Relaxed crystal structures

Ti5Mn4Cu (P4/mmm), relaxed in r2SCAN:
{"group": "P4/mmm", "cell": {"a": 3.016, "c": 15.096}, "sites": [["Ti", "1a", 0, 0, 0], ["Ti", "2g", 0, 0, 0.2055], ["Ti", "2g", 0, 0, 0.3935], ["Mn", "2h", 0.5, 0.5, 0.1002], ["Mn", "2h", 0.5, 0.5, 0.3029], ["Cu", "1d", 0.5, 0.5, 0.5]]}

YMn4P2 (P42/mnm), relaxed in r2SCAN:
{"group": "P4_2/mnm", "cell": {"a": 7.351, "c": 3.778}, "sites": [["Y", "2a", 0, 0, 0], ["Mn", "8i", 0.1579, 0.5869, 0], ["P", "4f", 0.2894, 0.2894, 0]]}

HfMnP (Pnma), relaxed in r2SCAN:
{"group": "Pnma", "cell": {"a": 6.377, "b": 3.584, "c": 7.513}, "sites": [["Hf", "4c", 0.0349, 0.25, 0.1748], ["Mn", "4c", 0.135, 0.25, 0.56], ["P", "4c", 0.2633, 0.25, 0.8703]]}

Mn5GeSi2 (Amm2), relaxed in r2SCAN:
{"group": "Amm2", "cell": {"a": 4.881, "b": 12.17, "c": 7.033}, "sites": [["Mn", "2a", 0, 0, 0.0072], ["Mn", "2b", 0.5, 0, 0.5], ["Mn", "4d", 0, 0.1183, 0.3792], ["Mn", "4e", 0.5, 0.1208, 0.1332], ["Mn", "8f", 0.253, 0.1649, 0.7528], ["Ge", "4d", 0, 0.1992, 0.0558], ["Si", "2a", 0, 0, 0.6557], ["Si", "2b", 0.5, 0, 0.8557], ["Si", "4e", 0.5, 0.1988, 0.4518]]}
